Relaxed structures: C2/m As2Te3(001) on P4/nmm TmOI(001)

3 cells of As2Te3(001) on 6 of TmOI(001), with [1-10] along [100]; the film is strained by +3.2% and −2.4% in the plane and −0.2% along its normal. The learned potential PET-MAD placed the film on the substrate, for up to three pairs of terminations. DFT then relaxed up to 6 Å on each side of the interface, with the rest of the substrate held and the rest of the film rigid, and the same atoms of each slab alone.

The interface (36 As, 24 I, 24 O, 54 Te and 24 Tm atoms), relaxed in r2SCAN+rVV10:
162
Lattice="-7.7054 0 0 -3.8527 -11.5582 0 0 0 60.48" pbc="T T F"
I -9.633 -7.707 6.834
I -5.78 -7.707 6.834
I -5.78 -3.854 6.834
I -1.927 -3.854 6.834
I -5.78 -0.001 6.834
I -1.927 -0.001 6.834
Tm -7.705 -9.634 8.754
Tm -3.852 -9.634 8.754
Tm -7.705 -5.781 8.754
Tm -3.852 -5.781 8.754
Tm -7.705 -1.929 8.754
Tm -3.852 -1.929 8.754
O -9.631 -9.633 9.869
O -5.778 -9.633 9.869
O -7.704 -7.707 9.869
O -3.851 -7.707 9.869
O -9.631 -5.781 9.869
O -5.778 -5.781 9.869
O -7.704 -3.854 9.869
O -3.851 -3.854 9.869
O -5.778 -1.928 9.869
O -1.926 -1.928 9.869
O -7.704 -0.002 9.869
O -3.851 -0.002 9.869
Tm -9.632 -7.705 10.981
Tm -5.779 -7.705 10.981
Tm -5.779 -3.853 10.981
Tm -1.926 -3.853 10.981
Tm -5.779 0 10.981
Tm -1.926 0 10.981
I -7.705 -9.632 12.874
I -3.853 -9.632 12.874
I -7.705 -5.779 12.874
I -3.853 -5.779 12.874
I -7.705 -1.926 12.874
I -3.853 -1.926 12.874
I -9.632 -7.705 16.111
I -5.779 -7.705 16.111
I -5.779 -3.853 16.111
I -1.926 -3.853 16.111
I -5.779 0 16.111
I -1.926 0 16.111
Tm -7.705 -9.636 18.011
Tm -3.852 -9.635 18.006
Tm -7.708 -5.782 18.008
Tm -3.856 -5.78 18.01
Tm -7.702 -1.931 18.007
Tm -3.849 -1.93 18.014
O -9.633 -9.636 19.066
O -5.777 -9.636 19.066
O -7.708 -7.707 19.067
O -3.855 -7.708 19.065
O -5.784 -5.781 19.068
O -1.931 -5.782 19.067
O -7.705 -3.856 19.067
O -3.853 -3.856 19.074
O -5.776 -1.931 19.07
O -1.92 -1.93 19.07
O -7.702 -0.005 19.064
O -3.85 -0.005 19.073
Tm -9.637 -7.708 20.123
Tm -5.78 -7.708 20.123
Tm -5.782 -3.857 20.13
Tm -1.922 -3.857 20.127
Tm -5.781 -0.004 20.125
Tm -1.917 -0.003 20.125
I -3.851 -9.656 22.025
I -7.704 -9.618 21.999
I -7.766 -5.763 22.027
I -3.906 -5.812 22.027
I -7.649 -1.932 22.041
I -3.794 -1.945 22.02
As -6.459 -7.667 25.145
As -5.244 -3.8 25.138
As -7.853 -11.501 25.181
Te -4.126 -8.393 26.029
Te -2.887 -4.524 25.979
Te -1.634 -0.672 25.962
Te -8.137 -9.216 26.608
Te -6.863 -5.411 26.586
Te -5.622 -1.571 26.631
As -5.57 -10.053 27.93
As -4.282 -6.2 27.928
As -3.018 -2.352 27.927
Te -10.931 -10.783 29.111
Te -9.647 -6.919 29.116
Te -8.374 -3.075 29.103
Te -5.93 -7.778 29.627
Te -4.647 -3.921 29.631
Te -3.364 -0.07 29.63
As -3.571 -8.532 30.796
As -2.287 -4.679 30.796
As -1.003 -0.827 30.796
Te -8.723 -9.227 32.269
Te -7.439 -5.374 32.269
Te -6.155 -1.522 32.269
Te -5.041 -10.147 32.721
Te -3.757 -6.295 32.721
Te -2.473 -2.442 32.721
As -10.418 -10.838 33.744
As -9.134 -6.985 33.744
As -7.85 -3.133 33.744
As -5.771 -7.893 35.007
As -4.487 -4.04 35.007
As -3.202 -0.187 35.007
Te -3.44 -8.579 36.035
Te -2.155 -4.727 36.035
Te -0.871 -0.874 36.035
Te -7.451 -9.498 36.493
Te -6.167 -5.646 36.493
Te -4.883 -1.793 36.493
As -4.905 -10.21 37.953
As -3.621 -6.357 37.953
As -2.336 -2.504 37.953
Te -10.188 -10.934 39.047
Te -8.904 -7.081 39.047
Te -7.62 -3.228 39.047
Te -5.208 -8.01 39.68
Te -3.924 -4.157 39.68
Te -2.64 -0.304 39.68
As -10.496 -8.745 40.768
As -9.212 -4.892 40.768
As -7.928 -1.04 40.768
Te -7.943 -9.44 42.24
Te -6.659 -5.587 42.24
Te -5.374 -1.734 42.24
Te -4.261 -10.36 42.693
Te -2.976 -6.507 42.693
Te -1.692 -2.655 42.693
As -9.637 -11.051 43.715
As -8.353 -7.198 43.715
As -7.069 -3.345 43.715
As -4.99 -8.106 44.979
As -3.706 -4.253 44.979
As -2.422 -0.4 44.979
Te -10.364 -8.792 46.006
Te -9.08 -4.939 46.006
Te -7.796 -1.087 46.006
Te -6.67 -9.711 46.465
Te -5.386 -5.859 46.465
Te -4.102 -2.006 46.465
As -4.124 -10.423 47.924
As -2.84 -6.57 47.924
As -1.556 -2.717 47.924
Te -9.414 -11.148 49.022
Te -8.13 -7.295 49.022
Te -6.846 -3.443 49.022
Te -4.412 -8.198 49.664
Te -3.128 -4.345 49.664
Te -1.844 -0.493 49.664
As -9.724 -8.93 50.768
As -8.439 -5.077 50.768
As -7.155 -1.224 50.768
Te -7.129 -9.715 52.165
Te -5.845 -5.863 52.165
Te -4.561 -2.01 52.165
Te -11.119 -10.562 52.712
Te -9.835 -6.709 52.712
Te -8.551 -2.856 52.712
As -8.792 -11.314 53.585
As -7.508 -7.462 53.585
As -6.224 -3.609 53.585

The strained slab of C2/m As2Te3(001) alone (36 As and 54 Te atoms), relaxed in r2SCAN+rVV10:
90
Lattice="-7.7054 0 0 -3.8527 -11.5582 0 0 0 43.2" pbc="T T F"
As -7.788 -11.525 7.394
As -6.504 -7.672 7.394
As -5.22 -3.819 7.394
Te -4.161 -8.408 8.233
Te -2.876 -4.556 8.233
Te -1.592 -0.703 8.233
Te -8.136 -9.265 8.858
Te -6.851 -5.412 8.858
Te -5.567 -1.56 8.858
As -5.544 -10.063 10.177
As -4.259 -6.21 10.176
As -2.975 -2.357 10.176
Te -10.896 -10.795 11.331
Te -9.611 -6.943 11.331
Te -8.327 -3.09 11.331
Te -5.883 -7.806 11.888
Te -4.599 -3.954 11.888
Te -3.315 -0.101 11.888
As -3.504 -8.558 13.035
As -2.22 -4.705 13.035
As -0.935 -0.852 13.035
Te -8.656 -9.253 14.508
Te -7.372 -5.4 14.508
Te -6.087 -1.547 14.508
Te -4.974 -10.173 14.96
Te -3.689 -6.32 14.96
Te -2.405 -2.468 14.96
As -10.35 -10.864 15.983
As -9.066 -7.011 15.983
As -7.782 -3.158 15.983
As -5.703 -7.919 17.247
As -4.419 -4.066 17.247
As -3.135 -0.213 17.247
Te -3.372 -8.605 18.274
Te -2.088 -4.752 18.274
Te -0.803 -0.9 18.274
Te -7.383 -9.524 18.733
Te -6.099 -5.672 18.733
Te -4.815 -1.819 18.733
As -4.837 -10.236 20.192
As -3.553 -6.383 20.192
As -2.269 -2.53 20.192
Te -10.12 -10.959 21.286
Te -8.836 -7.106 21.286
Te -7.552 -3.254 21.286
Te -5.141 -8.035 21.919
Te -3.857 -4.183 21.919
Te -2.572 -0.33 21.919
As -10.429 -8.771 23.007
As -9.144 -4.918 23.007
As -7.86 -1.065 23.007
Te -7.875 -9.466 24.479
Te -6.591 -5.613 24.479
Te -5.307 -1.76 24.479
Te -4.193 -10.386 24.932
Te -2.909 -6.533 24.932
Te -1.624 -2.68 24.932
As -9.57 -11.077 25.955
As -8.286 -7.224 25.955
As -7.001 -3.371 25.955
As -4.923 -8.131 27.218
As -3.638 -4.279 27.218
As -2.354 -0.426 27.218
Te -10.297 -8.818 28.245
Te -9.012 -4.965 28.245
Te -7.728 -1.113 28.245
Te -6.603 -9.737 28.704
Te -5.319 -5.885 28.704
Te -4.034 -2.032 28.704
As -4.057 -10.449 30.163
As -2.772 -6.596 30.163
As -1.488 -2.743 30.163
Te -9.346 -11.174 31.261
Te -8.062 -7.321 31.261
Te -6.778 -3.468 31.261
Te -4.345 -8.224 31.903
Te -3.061 -4.371 31.903
Te -1.776 -0.518 31.903
As -9.656 -8.956 33.007
As -8.372 -5.103 33.007
As -7.088 -1.25 33.007
Te -7.062 -9.741 34.404
Te -5.777 -5.888 34.404
Te -4.493 -2.036 34.404
Te -11.052 -10.588 34.951
Te -9.768 -6.735 34.951
Te -8.483 -2.882 34.951
As -8.725 -11.34 35.824
As -7.44 -7.487 35.824
As -6.156 -3.635 35.824
